Relaxed surfaces of MgZr3N4 (Pm-3m)

Miller indices refer to the conventional cell with roughly a = 4.5 Å. A slab's termination, or an adsorbate's site, needn't be the most stable one. Unless it was free, the lattice is the bulk crystal's, which may come from another functional.

A (111) slab with N12Zr8 beyond the crystal's formula (Mg6N36Zr26), relaxed in r2SCAN:
68
Lattice="6.4177 0 0 0 11.1158 0 0 0 28.1002" pbc="T T F"
N 0 11.107 7.836
N 3.209 1.965 7.859
Zr 1.553 0.941 8.861
Zr 4.865 0.941 8.861
Zr 3.209 3.719 9.027
Zr 0 9.393 8.997
N 0 1.795 10.108
N 1.534 10.24 10.11
N 4.884 10.24 10.11
N 1.67 4.508 10.168
N 4.748 4.508 10.168
N 0 7.533 10.19
N 3.209 1.855 10.329
N 3.209 7.475 10.402
Zr 0 5.523 11.056
Mg 3.209 5.611 11.335
Zr 1.668 8.25 11.364
Zr 4.75 8.25 11.364
Zr 1.591 2.755 11.463
Zr 4.827 2.755 11.463
Mg 0 11.087 11.523
Zr 3.209 11.105 11.468
N 0 3.758 12.68
N 1.585 6.478 12.714
N 4.832 6.478 12.714
N 1.6 0.903 12.769
N 4.818 0.903 12.769
N 3.209 3.681 12.782
N 0 9.31 12.834
N 3.209 9.258 12.774
Zr 1.587 4.68 13.987
Zr 4.831 4.68 13.987
Zr 0 1.853 14.05
Mg 3.209 1.853 14.05
Mg 0 7.411 14.05
Zr 3.209 7.411 14.05
Zr 1.587 10.141 14.113
Zr 4.831 10.141 14.113
N 3.209 0.024 15.318
N 1.6 2.802 15.331
N 4.818 2.802 15.331
N 0 5.511 15.266
N 3.209 5.563 15.326
N 1.585 8.343 15.386
N 4.832 8.343 15.386
N 0 11.064 15.42
Zr 1.591 0.95 16.637
Zr 4.827 0.95 16.637
Mg 0 3.734 16.577
Zr 3.209 3.716 16.633
Zr 1.668 6.571 16.737
Zr 4.75 6.571 16.737
Mg 3.209 9.21 16.765
Zr 0 9.299 17.044
N 3.209 7.346 17.698
N 3.209 1.85 17.771
N 0 7.288 17.91
N 1.67 10.314 17.933
N 4.748 10.314 17.933
N 0 1.911 17.992
N 1.534 4.581 17.991
N 4.884 4.581 17.991
Zr 0 5.428 19.103
Zr 3.209 11.102 19.073
Zr 1.553 2.764 19.239
Zr 4.865 2.764 19.239
N 3.209 1.741 20.241
N 0 3.714 20.264

A (111) slab with N4Zr2 beyond the crystal's formula (Mg4N20Zr14), relaxed in r2SCAN:
38
Lattice="6.4177 0 0 3.2089 5.5579 0 0 0 28.1002" pbc="T T F"
Zr 1.709 0.986 7.851
N 0.159 0.092 8.835
N 3.099 0.056 8.907
N 1.598 2.656 8.907
N 4.815 2.78 9.145
Zr 7.98 4.607 9.855
Mg 3.236 1.868 10.144
Zr 6.286 1.864 10.088
Zr 4.757 4.512 10.088
N 4.815 0.872 11.438
N 3.163 3.734 11.438
N 6.461 3.73 11.378
N 1.623 0.937 11.546
Zr 3.224 0.018 12.705
Zr 1.628 2.783 12.705
Mg 9.616 5.552 12.702
Zr 4.823 2.785 12.801
N 3.209 1.853 14.05
N 6.418 1.853 14.05
N 4.813 4.632 14.05
N 8.022 4.632 14.05
Zr 1.595 0.921 15.299
Zr 4.79 0.922 15.395
Zr 3.194 3.687 15.395
Mg 6.429 3.712 15.399
N 4.794 2.768 16.554
N 8.02 2.833 16.662
N 6.464 5.529 16.662
N 9.583 5.533 16.722
Mg 3.181 1.837 17.956
Zr 6.55 1.841 18.012
Zr 4.869 4.752 18.012
Zr 8.064 4.656 18.246
N 1.602 0.925 18.956
N 4.82 1.049 19.193
N 3.319 3.649 19.193
N 6.259 3.614 19.265
Zr 4.709 2.719 20.249

A (111) slab with Mg2N8Zr2 beyond the crystal's formula (Mg10N40Zr26), relaxed in r2SCAN:
76
Lattice="6.4177 0 0 0 11.1158 0 0 0 28.1002" pbc="T T F"
Mg 3.183 1.874 7.777
Zr 1.619 10.1 7.839
N 3.079 0.013 8.761
N 4.683 2.623 8.866
N 1.738 2.68 8.914
N 0.143 11.016 8.929
Mg 6.41 3.684 8.951
N 3.17 5.547 9.027
N 0.021 5.658 8.967
N 1.584 8.538 8.964
N 4.797 8.364 9.136
Zr 1.577 6.504 9.819
Zr 4.814 6.491 9.829
Zr 4.868 0.941 9.992
Zr 3.2 3.785 9.957
Zr 1.543 1.03 10.127
Zr 6.245 9.223 10.113
Mg 3.232 9.233 10.159
N 3.233 1.817 11.441
N 6.397 1.761 11.446
N 1.655 4.637 11.504
N 4.783 4.618 11.533
N 0.016 7.411 11.469
N 4.793 10.211 11.498
N 3.2 7.472 11.568
N 1.669 10.187 11.582
Zr 4.819 2.801 12.622
Zr 0.001 5.518 12.572
Zr 1.609 2.823 12.689
Mg 3.195 5.59 12.708
Zr 1.611 8.315 12.723
Zr 3.207 11.104 12.741
Zr 4.777 8.287 12.798
Mg 6.413 11.092 12.767
N 0.004 3.712 13.997
N 3.215 3.699 14.045
N 1.604 0.926 14.05
N 4.813 0.926 14.05
N 1.604 6.484 14.05
N 4.813 6.484 14.05
N 3.205 9.256 14.103
N 6.412 9.269 14.056
Mg 3.214 1.877 15.334
Zr 4.85 4.682 15.302
Zr 0.002 1.865 15.359
Zr 1.598 4.654 15.377
Mg 0.014 7.378 15.392
Zr 1.6 10.145 15.411
Zr 3.208 7.451 15.529
Zr 4.807 10.168 15.478
N 1.54 2.781 16.518
N 0.009 5.496 16.532
N 4.834 2.757 16.602
N 3.193 5.557 16.631
N 1.554 8.331 16.596
N 4.844 8.351 16.567
N 6.394 0.036 16.659
N 3.229 0.092 16.654
Mg 6.394 3.735 17.941
Zr 1.665 0.823 17.973
Zr 3.382 3.745 17.987
Zr 4.759 0.911 18.108
Zr 0.009 9.183 18.143
Zr 1.632 6.464 18.281
Zr 4.813 6.478 18.271
N 4.83 4.604 18.964
N 1.625 4.43 19.136
N 3.188 7.311 19.133
N 0.038 7.421 19.074
Mg 3.216 9.285 19.149
N 3.066 1.953 19.171
N 1.47 10.288 19.186
N 4.944 10.346 19.235
N 0.13 1.84 19.339
Zr 1.59 2.869 20.261
Mg 0.026 11.094 20.323

A (111) slab with Mg3N6Zr beyond the crystal's formula (Mg10N34Zr22), relaxed in r2SCAN:
66
Lattice="6.4177 0 0 0 11.1158 0 0 0 28.1002" pbc="T T F"
N 0 9.187 7.848
Mg 3.209 1.864 9.026
Mg 0 7.441 9.004
Zr 1.515 9.925 8.973
Zr 4.903 9.925 8.973
N 3.209 11.106 9.992
N 1.723 2.652 10.132
N 4.695 2.652 10.132
Mg 0 3.739 10.235
N 0 5.787 10.173
N 0 10.942 10.159
N 1.545 8.411 10.276
N 4.872 8.411 10.276
N 3.209 5.6 10.398
Zr 3.209 3.743 11.225
Zr 1.561 0.976 11.341
Zr 4.857 0.976 11.341
Zr 1.616 6.422 11.348
Zr 4.801 6.422 11.348
Mg 3.209 9.181 11.502
Zr 0 9.245 11.652
N 0 1.784 12.73
N 3.209 1.858 12.688
N 1.632 4.666 12.754
N 4.786 4.666 12.754
N 0 7.409 12.833
N 3.209 7.463 12.826
N 1.621 10.189 12.785
N 4.796 10.189 12.785
Zr 1.611 2.839 13.899
Zr 4.806 2.839 13.899
Mg 0 0 14.05
Zr 3.209 0 14.05
Zr 0 5.558 14.05
Mg 3.209 5.558 14.05
Zr 1.611 8.277 14.201
Zr 4.806 8.277 14.201
N 1.621 0.927 15.315
N 4.796 0.927 15.315
N 0 3.707 15.268
N 3.209 3.652 15.274
N 1.632 6.449 15.346
N 4.786 6.449 15.346
N 0 9.332 15.37
N 3.209 9.257 15.413
Zr 0 1.871 16.448
Mg 3.209 1.935 16.598
Zr 1.616 4.694 16.752
Zr 4.801 4.694 16.752
Zr 1.561 10.14 16.76
Zr 4.857 10.14 16.76
Zr 3.209 7.373 16.876
N 3.209 5.516 17.702
N 1.545 2.705 17.825
N 4.872 2.705 17.825
N 0 0.174 17.942
N 0 5.329 17.928
Mg 0 7.377 17.865
N 1.723 8.464 17.968
N 4.695 8.464 17.968
N 3.209 0.01 18.108
Zr 1.515 1.191 19.128
Zr 4.903 1.191 19.128
Mg 0 3.675 19.096
Mg 3.209 9.252 19.074
N 0 1.929 20.252

A (111) slab with Mg4N8Zr2 beyond the crystal's formula (Mg12N40Zr26), relaxed in r2SCAN:
78
Lattice="6.4177 0 0 0 11.1158 0 0 0 30.7202" pbc="T T F"
Mg 0 11.095 7.877
N 1.484 0.877 8.965
N 4.934 0.877 8.965
N 0 9.264 9.013
N 3.209 9.04 9.11
Mg 3.209 1.666 9.996
Zr 1.649 10.14 9.952
Zr 4.769 10.14 9.952
Zr 0 1.807 10.132
Mg 0 7.548 10.334
Zr 3.209 7.474 10.383
N 0 0.014 11.426
N 1.613 2.671 11.439
N 4.805 2.671 11.439
N 0 5.813 11.548
N 1.654 8.317 11.469
N 4.763 8.317 11.469
N 3.209 11.067 11.473
N 3.209 5.663 11.58
Zr 3.209 3.691 12.468
Mg 0 3.799 12.451
Zr 1.626 0.917 12.74
Zr 4.791 0.917 12.74
Zr 1.568 6.408 12.779
Zr 4.85 6.408 12.779
Mg 3.209 9.275 12.794
Zr 0 9.287 12.858
N 0 1.809 14.044
N 3.209 1.886 13.962
N 1.611 4.621 14.001
N 4.807 4.621 14.001
N 0 7.434 14.094
N 3.209 7.43 14.131
N 1.592 10.174 14.058
N 4.825 10.174 14.058
Zr 1.609 2.794 15.272
Zr 4.809 2.794 15.272
Mg 0 0 15.36
Zr 3.209 0 15.36
Zr 0 5.558 15.36
Mg 3.209 5.558 15.36
Zr 1.609 8.321 15.448
Zr 4.809 8.321 15.448
N 0 3.682 16.626
N 3.209 3.686 16.589
N 1.592 0.942 16.662
N 4.825 0.942 16.662
N 1.611 6.495 16.719
N 4.807 6.495 16.719
N 0 9.307 16.676
N 3.209 9.23 16.758
Zr 0 1.829 17.862
Mg 3.209 1.841 17.926
Zr 1.568 4.708 17.941
Zr 4.85 4.708 17.941
Zr 1.626 10.198 17.98
Zr 4.791 10.198 17.98
Mg 0 7.317 18.269
Zr 3.209 7.425 18.252
N 3.209 5.453 19.14
N 3.209 0.049 19.247
N 0 5.303 19.172
N 1.654 2.799 19.252
N 4.763 2.799 19.252
N 1.613 8.445 19.281
N 4.805 8.445 19.281
N 0 11.102 19.295
Zr 3.209 3.642 20.337
Mg 0 3.567 20.386
Zr 0 9.309 20.588
Mg 3.209 9.449 20.724
Zr 1.649 0.976 20.768
Zr 4.769 0.976 20.768
N 3.209 2.076 21.61
N 0 1.852 21.707
N 1.484 10.239 21.755
N 4.934 10.239 21.755
Mg 0 0.021 22.844

A (111) slab with Mg2N4Zr2 beyond the crystal's formula (Mg5N16Zr11), relaxed in r2SCAN:
32
Lattice="6.4177 0 0 3.2089 5.5579 0 0 0 25.4801" pbc="T T F"
Mg 6.273 3.622 7.707
Zr 1.58 0.912 7.782
N 7.933 2.683 8.763
N 6.29 5.529 8.763
N 0.118 0.068 8.91
N 4.916 2.838 9.041
Mg 3.273 1.89 9.971
Zr 8.053 4.649 10.025
Zr 6.335 1.858 10.158
Zr 4.776 4.557 10.158
N 4.8 0.884 11.393
N 3.165 3.715 11.393
N 6.461 3.73 11.412
N 1.609 0.929 11.504
Mg 0 0 12.74
Zr 3.209 0 12.74
Zr 1.604 2.779 12.74
Zr 4.813 2.779 12.74
N 8.017 4.629 13.976
N 3.165 1.828 14.068
N 6.461 1.843 14.087
N 4.826 4.674 14.087
Zr 4.85 1.001 15.322
Zr 3.292 3.7 15.322
Zr 1.574 0.909 15.455
Mg 6.353 3.668 15.509
N 4.711 2.72 16.439
N 9.509 5.49 16.571
N 3.337 0.029 16.717
N 1.694 2.875 16.717
Zr 8.047 4.646 17.698
Mg 3.354 1.936 17.774
